Relaxed structures from a DFT study of interstitial H in amorphous In-Zn oxide (In:Zn = 2:1)

They can include metastable forms and reference structures, such as a clean host or a free molecule. Learned potentials proposed many of the starting structures, and made any amorphous part.

A periodic cell (HIn48O96Zn24, charge +1), relaxed in r2SCAN:
169
Lattice="13.0532 0 0 0 13.0532 0 0 0 13.0532" pbc="T T T"
Zn 11.275 7.54 0.079
O 9.836 8.886 0.114
Zn 4.508 4.549 0.344
O 0.136 7.86 0.346
In 0.905 12.187 0.358
O 6.686 3.664 0.505
O 5.201 6.339 0.546
Zn 10.225 10.79 0.466
O 4.737 11.45 0.529
O 5.227 0.994 0.68
Zn 6.559 10.575 0.721
In 11.056 0.724 0.822
O 9.235 12.688 0.79
O 11.968 11.793 0.877
In 7.34 5.543 1.03
Zn 3.48 7.183 1.044
O 2.415 0.528 1.071
O 12.699 4.98 1.078
O 2.661 5.467 1.088
O 12.929 1.562 1.203
O 9.351 4.628 1.195
O 3.316 8.991 1.431
O 7.866 7.499 1.592
O 3.988 3.168 1.738
Zn 5.868 2.483 1.856
In 4.152 12.854 2.04
O 11.044 7.111 2.149
In 0.152 6.858 2.156
Zn 9.598 8.428 2.225
Zn 7.951 13.036 2.166
In 12.345 3.324 2.261
O 10.539 2.074 2.398
Zn 8.821 3.042 2.369
O 7.095 11.202 2.4
O 1.214 11.502 2.396
O 10.259 10.321 2.496
In 1.011 0.752 2.818
O 7.399 1.768 2.792
Zn 10.221 5.497 2.768
In 12.283 10.734 2.822
In 2.694 4.324 2.978
O 6.421 5.465 3.038
O 0.455 8.834 3.036
In 2.495 9.903 3.079
In 6.667 7.555 3.334
O 1.045 2.944 3.467
O 3.986 11.466 3.538
O 1.362 5.893 3.575
O 12.288 12.979 3.742
O 11.625 4.55 3.788
O 8.991 4.341 3.865
O 8.435 8.719 3.881
Zn 5.688 10.596 3.893
O 9.026 12.909 3.909
In 8.776 10.821 3.953
O 2.604 0.858 4.081
Zn 10.647 0.945 4.11
O 5.263 8.734 4.304
O 5.355 0.906 4.584
In 7.269 4.849 4.886
O 12.128 10.294 4.934
In 7.371 0.691 4.978
O 3.518 3.941 4.962
O 6.949 11.483 5.015
In 0.067 5.209 5.103
O 2.358 9.41 5.067
In 0.429 8.652 5.162
Zn 10.232 3.759 5.288
O 7.012 6.858 5.399
Zn 12.805 12.141 5.393
In 3.725 12.774 5.411
In 1.828 2.314 5.468
Zn 4.843 2.575 5.458
O 10.072 1.855 5.737
In 8.634 8.139 5.879
O 6.669 3.128 6.001
O 9.24 10.311 6.078
O 0.428 6.917 6.174
O 1.524 12.133 6.221
In 5.28 7.963 6.33
O 1.245 4.091 6.481
O 11.616 4.555 6.45
O 10.506 7.765 6.529
O 0.168 1.623 6.62
O 8.843 4.92 6.585
O 4.477 11.304 6.627
O 3.468 1.567 6.652
In 11.187 9.982 6.837
In 3.036 5.056 6.893
In 7.412 10.982 6.935
O 7.999 0.074 6.964
In 2.428 10.294 6.976
O 11.588 12.228 7.024
O 4.873 6.023 7.154
O 7.074 8.853 7.218
O 0.345 9.445 7.311
In 10.105 0.635 7.467
In 10.491 5.93 7.611
O 3.857 8.837 7.633
In 7.805 3.614 7.738
In 12.592 3.253 7.778
In 0.506 13.034 7.884
Zn 0.619 7.388 8.082
O 2.209 6.234 8.479
O 8.784 2.073 8.682
O 3.671 3.795 8.652
O 2.61 11.554 8.742
In 4.665 11.609 8.688
O 5.267 0.599 8.842
In 3.555 1.731 8.766
Zn 5.227 5.118 8.887
Zn 7.515 7.969 8.923
O 10.903 9.709 8.87
O 6.793 11.317 8.914
In 7.353 0.454 9.001
O 10.909 4.241 8.984
O 11.965 6.852 8.988
O 11.662 1.407 9.127
O 8.985 6.688 9.087
O 1.622 1.153 9.34
Zn 12.984 9.833 9.28
In 3.474 7.801 9.374
O 0.615 3.841 9.497
O 6.851 4.3 9.487
O 0.029 11.756 9.532
O 9.334 12.63 9.466
O 1.478 8.61 9.682
Zn 9.553 10.732 9.807
O 5.781 8.193 9.85
In 10.46 7.974 10.1
In 10.215 2.678 10.241
In 2.474 4.778 10.177
O 4.245 5.995 10.344
O 8.521 9.14 10.288
In 12.254 5.287 10.398
Zn 8.368 5.5 10.486
In 1.964 12.34 10.547
In 11.57 12.755 10.561
In 6.588 10.025 10.693
O 4.678 11.007 10.785
In 0.405 2.285 10.944
O 7.063 1.077 11.106
O 12.154 8.995 11.099
O 3.542 0.597 11.262
O 1.051 5.953 11.317
O 8.821 3.808 11.357
In 6.73 3.166 11.505
O 11.764 3.548 11.605
O 10.749 6.348 11.625
H 11.789 9.755 11.582
O 10.368 11.331 11.553
O 0.3 0.325 11.695
In 5.461 7.139 11.697
In 1.134 8.089 11.653
O 10.428 1.123 11.792
O 4.648 3.42 11.757
O 3.357 8.127 11.754
In 8.748 12.876 11.794
In 5.371 12.818 11.925
O 1.912 3.328 11.966
O 7.487 6.42 11.961
O 1.818 10.865 12.094
O 7.155 11.579 12.07
Zn 10.333 4.562 12.626
O 6.283 9.034 12.589
In 3.689 9.999 12.586
Zn 8.124 8.166 12.728
In 3.381 2.036 12.857
Zn 1.161 4.874 12.992

A periodic cell (HIn48O96Zn24, charge +1), relaxed in HSE06:
169
Lattice="13.0532 0 0 0 13.0532 0 0 0 13.0532" pbc="T T T"
Zn 11.285 7.527 0.069
O 9.852 8.88 0.117
O 0.153 7.82 0.329
Zn 4.493 4.568 0.353
In 0.889 12.236 0.362
O 6.729 3.655 0.512
O 5.216 6.342 0.525
Zn 10.245 10.786 0.459
O 4.754 11.434 0.496
O 5.216 0.975 0.672
Zn 6.568 10.573 0.701
In 11.045 0.721 0.819
O 9.237 12.682 0.765
O 11.971 11.806 0.886
In 7.333 5.545 1.033
Zn 3.484 7.227 0.971
O 2.413 0.546 1.083
O 12.727 4.95 1.096
O 2.669 5.49 1.097
O 12.921 1.524 1.232
O 9.347 4.623 1.191
O 3.327 9.034 1.46
O 7.879 7.488 1.598
O 3.985 3.179 1.73
Zn 5.874 2.47 1.828
In 4.135 12.803 1.967
In 0.156 6.859 2.15
O 11.062 7.09 2.146
Zn 9.626 8.417 2.218
Zn 7.965 13.014 2.153
In 12.36 3.303 2.264
O 10.542 2.061 2.389
Zn 8.814 3.03 2.377
O 7.102 11.178 2.399
O 1.205 11.523 2.391
O 10.274 10.317 2.506
In 1.012 0.74 2.841
O 7.394 1.733 2.783
Zn 10.241 5.462 2.753
In 12.282 10.756 2.837
In 2.687 4.329 2.97
O 6.452 5.48 3.047
O 0.444 8.851 3.027
In 2.476 9.932 3.071
In 6.696 7.549 3.339
O 1.06 2.936 3.456
O 3.996 11.504 3.522
O 1.346 5.887 3.56
O 11.633 4.512 3.789
O 12.293 12.962 3.765
O 8.992 4.325 3.875
O 8.46 8.7 3.885
Zn 5.678 10.587 3.876
In 8.777 10.792 3.945
O 9.021 12.873 3.911
Zn 10.639 0.929 4.106
O 2.548 0.849 4.151
O 5.296 8.72 4.305
O 5.379 0.934 4.668
In 7.292 4.864 4.892
In 7.361 0.591 4.966
O 3.509 3.965 4.953
O 12.124 10.288 4.953
O 6.948 11.441 5.029
In 0.056 5.223 5.084
In 0.437 8.677 5.145
O 2.329 9.485 5.055
Zn 10.235 3.746 5.3
O 7.029 6.859 5.409
Zn 12.795 12.132 5.426
In 3.74 12.813 5.416
In 1.812 2.33 5.478
Zn 4.85 2.615 5.496
O 10.098 1.84 5.742
In 8.636 8.143 5.881
O 6.609 3.265 6.072
O 0.38 6.943 6.123
O 9.246 10.304 6.075
In 5.298 7.962 6.317
O 1.479 12.152 6.303
O 11.619 4.584 6.445
O 1.242 4.119 6.455
O 8.86 4.91 6.604
O 10.482 7.771 6.563
O 4.425 11.349 6.639
O 3.456 1.605 6.656
O 0.164 1.663 6.653
In 11.187 9.971 6.848
In 3.043 5.053 6.871
In 7.44 10.969 6.947
O 7.999 0.061 6.963
In 2.422 10.328 6.98
O 11.555 12.23 7.043
O 4.838 6.062 7.182
O 7.082 8.85 7.213
O 0.357 9.424 7.331
In 10.089 0.642 7.468
In 10.483 5.928 7.609
O 3.851 8.835 7.573
In 12.595 3.297 7.762
In 7.8 3.637 7.758
In 0.441 0.019 7.912
Zn 0.596 7.383 8.038
O 2.185 6.228 8.433
In 3.548 1.741 8.747
O 8.763 2.072 8.671
O 3.652 3.802 8.655
In 4.659 11.619 8.696
O 2.631 11.479 8.801
O 5.253 0.605 8.851
Zn 5.208 5.114 8.901
Zn 7.519 7.982 8.928
O 10.914 9.707 8.873
O 6.766 11.311 8.891
In 7.336 0.452 8.996
O 10.919 4.217 8.969
O 11.965 6.827 8.981
O 11.628 1.361 9.124
O 8.992 6.692 9.092
O 1.637 1.147 9.341
In 3.48 7.778 9.282
Zn 13.031 9.837 9.289
O 0.606 3.83 9.489
O 6.84 4.312 9.494
O 0.036 11.767 9.548
O 9.27 12.626 9.498
O 1.538 8.593 9.711
O 5.766 8.198 9.848
Zn 9.573 10.732 9.818
In 2.443 4.8 10.139
In 10.474 7.969 10.073
In 10.218 2.66 10.224
O 4.202 6.032 10.331
O 8.521 9.148 10.277
In 12.232 5.27 10.393
Zn 8.356 5.502 10.485
In 1.974 12.357 10.544
In 11.589 12.762 10.586
In 6.588 10.027 10.691
O 4.695 11.003 10.795
In 0.421 2.301 10.95
O 7.058 1.081 11.104
O 12.179 8.967 11.075
O 3.548 0.591 11.285
O 8.825 3.793 11.328
O 1.031 5.92 11.3
In 6.742 3.159 11.522
O 10.396 11.34 11.546
O 11.761 3.534 11.583
O 10.748 6.343 11.607
In 1.152 8.028 11.643
H 11.818 9.725 11.556
O 0.301 0.356 11.69
In 5.458 7.152 11.688
O 10.424 1.122 11.795
O 4.678 3.423 11.782
In 8.753 12.874 11.771
O 3.343 8.095 11.894
In 5.378 12.815 11.907
O 1.931 3.325 11.956
O 7.476 6.413 11.958
O 1.83 10.936 12.117
O 7.162 11.588 12.051
Zn 10.302 4.548 12.604
O 6.321 9.027 12.57
In 3.654 10.012 12.588
Zn 8.137 8.149 12.731
In 3.399 2.043 12.852
Zn 1.183 4.87 12.997

A periodic cell (HIn48O96Zn24, charge +1), relaxed in r2SCAN:
169
Lattice="13.0532 0 0 0 13.0532 0 0 0 13.0532" pbc="T T T"
Zn 11.252 7.587 0.07
O 9.821 8.91 0.134
Zn 4.705 4.488 0.203
O 0.098 7.869 0.305
In 0.933 12.188 0.344
O 6.655 3.711 0.399
O 5.1 6.313 0.49
Zn 10.224 10.804 0.472
O 4.747 11.482 0.539
O 5.215 1.039 0.693
Zn 6.554 10.597 0.723
In 11.072 0.707 0.82
O 9.244 12.683 0.798
Zn 3.427 7.196 0.93
O 11.985 11.779 0.858
O 12.545 4.89 0.977
In 7.44 5.513 1.01
O 2.437 0.533 1.088
O 12.94 1.542 1.202
O 9.423 4.603 1.176
O 2.258 5.715 1.209
O 3.331 9.008 1.4
O 3.953 3.315 1.634
O 7.9 7.47 1.611
Zn 5.879 2.538 1.799
In 0.276 6.835 2.084
O 11.098 7.104 2.137
In 4.19 12.89 2.079
Zn 7.946 0.008 2.159
In 12.36 3.275 2.301
Zn 9.642 8.42 2.259
O 10.556 2.044 2.407
Zn 8.869 3.039 2.37
O 7.098 11.221 2.398
O 1.222 11.503 2.385
O 10.269 10.328 2.509
O 7.405 1.814 2.74
In 1.024 0.726 2.808
Zn 10.258 5.51 2.781
In 12.302 10.72 2.803
In 2.666 4.398 2.949
O 6.449 5.434 2.989
O 0.494 8.828 3.002
In 2.514 9.903 3.055
In 6.671 7.532 3.317
O 1.083 2.945 3.426
O 3.987 11.457 3.536
O 1.311 5.909 3.658
O 12.294 12.964 3.739
O 9.013 4.359 3.849
O 11.629 4.511 3.794
O 8.432 8.73 3.87
Zn 5.689 10.588 3.884
In 8.765 10.84 3.944
O 8.997 12.936 3.91
O 2.594 0.851 4.085
Zn 10.652 0.917 4.114
O 5.275 8.721 4.287
O 5.325 0.885 4.448
O 3.517 3.954 4.913
In 7.277 4.826 4.857
O 12.151 10.281 4.917
In 7.339 0.737 4.963
O 6.937 11.489 5.006
In 0.013 5.234 5.133
In 0.459 8.639 5.127
O 2.381 9.409 5.052
Zn 4.841 2.571 5.349
Zn 10.224 3.744 5.283
In 1.84 2.335 5.442
O 7.017 6.837 5.368
Zn 12.834 12.129 5.383
In 3.727 12.765 5.399
O 10.089 1.848 5.729
O 6.724 3.011 5.877
In 8.621 8.149 5.864
O 9.237 10.326 6.07
O 0.375 6.943 6.192
O 1.544 12.138 6.225
In 5.287 7.95 6.313
O 1.232 4.101 6.453
O 11.579 4.556 6.462
O 0.182 1.635 6.603
O 3.512 1.583 6.599
O 8.808 4.896 6.578
O 10.47 7.759 6.557
O 4.499 11.316 6.63
In 11.196 9.978 6.804
O 7.961 0.084 6.945
In 3.01 5.081 6.859
In 7.388 10.979 6.922
In 2.443 10.288 6.966
O 11.599 12.246 7.005
O 4.868 6.006 7.099
O 7.077 8.834 7.219
O 0.36 9.463 7.29
In 10.073 0.598 7.43
In 10.442 5.918 7.628
O 3.876 8.832 7.621
In 7.806 3.53 7.69
In 12.585 3.252 7.765
In 0.513 0.001 7.873
Zn 0.619 7.418 8.079
O 2.213 6.266 8.458
O 8.862 2.041 8.649
O 3.601 3.815 8.596
In 3.6 1.762 8.71
In 4.675 11.607 8.697
O 5.272 0.592 8.849
Zn 5.204 5.082 8.829
O 10.935 9.76 8.84
O 2.627 11.497 8.754
Zn 7.532 7.933 8.934
O 6.811 11.323 8.911
In 7.366 0.459 8.995
O 10.911 4.25 8.986
O 11.962 6.871 8.973
O 11.792 1.47 9.236
O 9.008 6.675 9.155
Zn 13.014 9.868 9.249
O 1.687 1.143 9.304
O 6.65 3.984 9.317
In 3.481 7.812 9.367
O 9.384 12.644 9.419
O 0.631 3.87 9.45
O 0.043 11.781 9.519
O 1.479 8.625 9.669
Zn 9.559 10.761 9.775
O 5.803 8.202 9.851
In 10.491 8.038 10.041
In 2.472 4.795 10.152
In 10.222 2.702 10.272
In 12.265 5.296 10.35
O 4.268 5.992 10.308
O 8.544 9.166 10.252
In 1.984 12.333 10.535
In 11.589 12.765 10.571
In 6.615 10.031 10.692
In 0.416 2.263 10.842
Zn 8.805 5.63 10.819
O 4.705 11.006 10.793
O 7.08 1.047 11.09
O 12.144 9.024 11.085
O 3.537 0.56 11.3
In 6.735 3.171 11.349
O 8.763 3.781 11.284
O 1.038 5.971 11.294
O 10.364 11.342 11.542
O 11.819 3.556 11.574
O 10.705 6.335 11.61
In 1.133 8.119 11.638
H 11.774 9.792 11.554
O 0.337 0.324 11.688
O 4.641 3.35 11.659
In 5.481 7.137 11.674
O 3.357 8.132 11.742
O 10.437 1.126 11.805
In 8.758 12.882 11.802
O 1.895 3.331 11.933
In 5.383 12.833 11.938
O 7.51 6.453 12.014
O 1.822 10.844 12.082
O 7.171 11.576 12.08
O 6.271 9.041 12.598
In 3.711 10.017 12.578
In 3.352 2.039 12.84
Zn 8.099 8.21 12.789
Zn 10.808 4.592 12.909
Zn 1.104 4.838 12.938

A periodic cell (HIn48O96Zn24, charge +1), relaxed in HSE06:
169
Lattice="13.0532 0 0 0 13.0532 0 0 0 13.0532" pbc="T T T"
Zn 11.267 7.61 0.044
Zn 4.713 4.491 0.21
O 9.825 8.916 0.158
O 0.122 7.839 0.294
In 0.918 12.222 0.344
O 6.665 3.718 0.394
O 5.091 6.325 0.461
Zn 10.234 10.811 0.476
O 4.757 11.452 0.502
O 5.211 1.009 0.685
Zn 6.564 10.596 0.703
In 11.062 0.708 0.82
O 9.245 12.682 0.778
Zn 3.431 7.208 0.932
O 11.985 11.795 0.87
O 12.556 4.852 0.982
In 7.453 5.505 1.017
O 2.432 0.544 1.097
O 12.931 1.511 1.232
O 9.426 4.588 1.175
O 2.272 5.712 1.211
O 3.31 9.028 1.39
O 3.946 3.31 1.62
O 7.915 7.45 1.627
Zn 5.89 2.514 1.764
In 4.169 12.827 1.995
In 0.271 6.847 2.084
O 11.116 7.089 2.131
Zn 7.958 13.042 2.152
In 12.373 3.256 2.31
Zn 9.671 8.418 2.258
O 10.563 2.03 2.408
Zn 8.873 3.026 2.392
O 7.101 11.201 2.398
O 1.213 11.517 2.374
O 10.281 10.333 2.53
O 7.404 1.789 2.727
In 1.023 0.714 2.825
Zn 10.281 5.484 2.77
In 12.298 10.752 2.824
In 2.659 4.388 2.938
O 6.478 5.44 2.997
O 0.484 8.848 3.002
In 2.493 9.924 3.034
In 6.7 7.518 3.331
O 1.095 2.935 3.416
O 3.99 11.481 3.51
O 1.292 5.897 3.629
O 11.641 4.485 3.796
O 12.302 12.947 3.764
O 9.022 4.352 3.861
O 8.454 8.716 3.877
Zn 5.674 10.574 3.879
In 8.756 10.819 3.941
O 8.982 12.909 3.922
Zn 10.644 0.897 4.114
O 2.527 0.834 4.156
O 5.304 8.698 4.293
O 5.334 0.903 4.517
O 3.505 3.969 4.899
In 7.298 4.831 4.863
O 12.147 10.286 4.936
In 7.318 0.662 4.961
O 2.36 9.489 5.035
O 6.929 11.453 5.022
In 0.007 5.256 5.116
In 0.473 8.674 5.12
Zn 10.23 3.736 5.297
Zn 4.847 2.604 5.378
O 7.039 6.83 5.377
Zn 12.833 12.125 5.423
In 3.733 12.798 5.402
In 1.826 2.353 5.452
O 10.107 1.837 5.731
O 6.702 3.085 5.91
In 8.621 8.15 5.866
O 0.347 6.973 6.146
O 9.24 10.323 6.071
In 5.296 7.939 6.312
O 1.503 12.161 6.32
O 1.232 4.135 6.428
O 11.583 4.592 6.455
O 3.501 1.618 6.599
O 0.176 1.684 6.636
O 8.819 4.884 6.603
O 10.442 7.768 6.599
O 4.44 11.354 6.643
In 3.015 5.083 6.847
In 11.193 9.97 6.808
O 7.948 0.074 6.942
In 7.409 10.962 6.931
In 2.441 10.316 6.975
O 11.562 12.266 7.03
O 4.856 6.011 7.092
O 7.08 8.826 7.21
O 0.368 9.457 7.29
In 10.035 0.598 7.417
In 10.429 5.912 7.631
O 3.862 8.813 7.586
In 7.795 3.538 7.703
In 12.592 3.306 7.752
In 0.443 0.053 7.907
Zn 0.602 7.414 8.045
O 2.207 6.271 8.429
O 8.855 2.034 8.632
O 3.583 3.823 8.594
In 3.599 1.777 8.686
In 4.671 11.618 8.705
Zn 5.187 5.086 8.832
O 10.962 9.766 8.838
O 2.655 11.391 8.83
O 5.259 0.598 8.852
Zn 7.542 7.942 8.937
O 6.789 11.319 8.886
In 7.352 0.453 8.994
O 10.925 4.228 8.97
O 11.958 6.846 8.966
O 9.019 6.677 9.168
Zn 13.043 9.885 9.243
O 1.714 1.133 9.303
O 11.818 1.453 9.283
O 6.63 3.978 9.312
In 3.466 7.821 9.339
O 0.631 3.875 9.44
O 9.334 12.649 9.442
O 0.05 11.796 9.533
O 1.463 8.599 9.675
Zn 9.594 10.771 9.78
O 5.81 8.205 9.853
In 10.502 8.036 10.002
In 2.453 4.82 10.122
O 8.557 9.182 10.226
In 10.229 2.692 10.263
In 12.251 5.285 10.346
O 4.243 6.018 10.295
In 1.993 12.347 10.53
In 11.619 12.778 10.611
In 6.628 10.03 10.689
In 0.424 2.274 10.829
Zn 8.817 5.633 10.842
O 4.739 11.007 10.799
O 7.077 1.044 11.083
O 12.114 8.99 11.101
O 8.755 3.765 11.239
O 3.543 0.541 11.329
In 6.737 3.166 11.342
O 1.025 5.949 11.282
H 11.745 9.778 11.529
O 10.396 11.356 11.537
O 11.818 3.552 11.556
O 10.713 6.324 11.608
In 1.131 8.076 11.623
O 0.351 0.35 11.692
O 4.664 3.338 11.672
In 5.483 7.148 11.662
O 3.344 8.15 11.729
O 10.433 1.128 11.814
In 8.767 12.883 11.78
O 1.904 3.325 11.917
In 5.394 12.826 11.919
O 7.505 6.442 12.024
O 1.827 10.899 12.096
O 7.187 11.583 12.063
O 6.309 9.034 12.581
In 3.682 10.025 12.551
In 3.362 2.042 12.827
Zn 8.108 8.188 12.808
Zn 10.834 4.595 12.918
Zn 1.121 4.832 12.941

A periodic cell (HIn48O96Zn24, charge +1), relaxed in r2SCAN:
169
Lattice="13.0532 0 0 0 13.0532 0 0 0 13.0532" pbc="T T T"
O 9.854 8.891 0.216
O 0.149 7.779 0.317
O 6.555 3.73 0.365
Zn 4.503 4.577 0.374
In 0.946 12.168 0.364
O 5.199 6.354 0.529
Zn 10.241 10.817 0.458
O 4.756 11.483 0.553
O 5.242 1.042 0.667
Zn 6.562 10.6 0.74
In 11.067 0.728 0.819
O 9.23 12.706 0.825
Zn 3.437 7.231 0.939
O 11.982 11.818 0.864
In 7.365 5.533 0.984
O 2.471 0.504 1.13
O 12.534 4.993 1.064
O 2.592 5.505 1.099
O 12.939 1.591 1.176
O 9.399 4.671 1.208
O 3.385 9.024 1.503
O 7.914 7.465 1.622
O 3.968 3.207 1.74
Zn 5.874 2.55 1.806
In 4.273 12.897 2.109
Zn 7.918 0.044 2.156
In 0.008 6.953 2.187
Zn 9.679 8.412 2.249
Zn 8.85 3.066 2.34
In 12.331 3.29 2.281
O 10.527 2.057 2.383
O 7.05 11.271 2.42
O 1.202 11.563 2.426
O 10.259 10.368 2.508
O 7.396 1.841 2.731
O 11.046 7.149 2.74
In 1.042 0.789 2.769
In 12.261 10.844 2.83
Zn 10.164 5.5 2.905
In 2.652 4.411 2.958
O 6.426 5.424 3.013
O 0.437 8.954 2.974
In 2.486 9.946 3.072
In 6.671 7.527 3.31
O 1.068 2.99 3.419
O 1.248 5.951 3.584
O 3.965 11.466 3.562
O 12.28 0.014 3.714
O 11.568 4.399 3.829
O 8.965 4.29 3.902
O 8.407 8.774 3.855
In 8.741 10.863 3.909
O 8.961 12.954 3.917
Zn 5.654 10.594 3.968
O 2.534 0.889 4.13
Zn 10.598 0.952 4.097
O 5.305 8.713 4.329
O 5.292 0.842 4.354
O 3.517 3.982 4.91
In 7.239 4.8 4.88
In 7.303 0.723 4.979
O 12.168 10.448 4.956
In 12.996 5.229 5.079
In 0.402 8.763 5.076
O 2.363 9.361 5.069
O 6.961 11.457 5.058
Zn 4.802 2.538 5.249
Zn 10.208 3.673 5.305
In 1.815 2.381 5.444
O 7.073 6.828 5.367
Zn 12.886 12.343 5.363
In 3.671 12.781 5.397
O 10.062 1.802 5.757
O 6.668 2.929 5.838
In 8.645 8.19 5.814
O 12.727 7.093 5.941
O 9.335 10.298 6.077
H 11.294 7.36 6.159
O 1.547 12.125 6.224
In 5.367 7.959 6.335
O 1.201 4.176 6.41
O 11.565 4.473 6.491
O 3.518 1.622 6.575
O 8.712 4.751 6.642
O 10.37 7.48 6.604
O 4.464 11.344 6.591
O 0.254 1.633 6.67
In 3.047 5.063 6.834
In 11.302 10.306 6.878
O 7.947 0.102 6.969
In 2.456 10.276 6.972
In 7.503 10.98 6.964
O 11.659 12.397 7.029
O 4.917 6.019 7.123
O 7.178 8.823 7.238
O 0.359 9.427 7.317
In 10.07 0.661 7.513
O 4.047 8.98 7.645
In 7.666 3.378 7.694
In 10.317 5.651 7.735
In 12.672 3.261 7.82
Zn 0.46 7.411 7.843
In 0.608 13.034 7.937
O 2.158 6.549 7.963
O 3.549 3.831 8.616
In 3.617 1.749 8.677
O 8.845 2.032 8.717
In 4.678 11.527 8.668
O 2.614 11.585 8.714
O 5.258 0.539 8.844
Zn 5.187 5.09 8.826
O 11.975 6.721 8.85
O 10.926 9.771 8.808
O 6.815 11.289 8.918
In 7.352 0.418 9.04
Zn 7.558 7.911 8.979
O 10.998 4.15 9.058
O 9.023 6.636 9.171
In 3.448 7.742 9.175
O 11.809 1.449 9.327
O 6.481 3.82 9.302
O 1.72 1.151 9.354
Zn 0.011 9.784 9.409
O 9.389 12.598 9.38
O 0.736 3.848 9.521
O 0.05 11.727 9.534
O 1.687 8.725 9.728
In 10.585 7.99 9.902
O 5.819 8.175 9.857
Zn 9.564 10.718 9.851
O 4.184 6.041 10.236
O 8.567 9.117 10.297
In 10.211 2.708 10.367
In 12.37 5.286 10.372
In 2.686 4.509 10.484
In 2.026 12.325 10.566
In 11.596 12.71 10.6
In 6.617 10.009 10.704
O 4.688 10.981 10.79
In 0.359 2.24 10.905
Zn 8.866 5.656 10.902
O 12.25 8.757 10.985
O 7.039 1.073 11.11
O 8.678 3.791 11.248
O 3.55 0.596 11.333
O 1.175 5.896 11.305
In 6.64 3.202 11.366
O 10.75 6.314 11.577
In 1.202 8.038 11.608
O 10.279 11.39 11.578
O 0.341 0.281 11.708
O 4.446 3.539 11.676
O 11.818 3.596 11.653
In 5.445 7.147 11.675
O 10.432 1.124 11.825
In 8.726 12.918 11.844
In 5.366 12.809 11.936
O 7.502 6.472 11.998
O 3.375 8.043 11.991
O 1.793 3.25 12.106
O 1.873 10.86 12.116
O 7.16 11.581 12.073
O 6.297 9.051 12.615
In 3.725 9.991 12.633
Zn 11.434 8.021 12.664
Zn 8.128 8.198 12.787
In 3.345 2.023 12.918
Zn 10.835 4.766 12.961
Zn 1.087 4.904 13.038
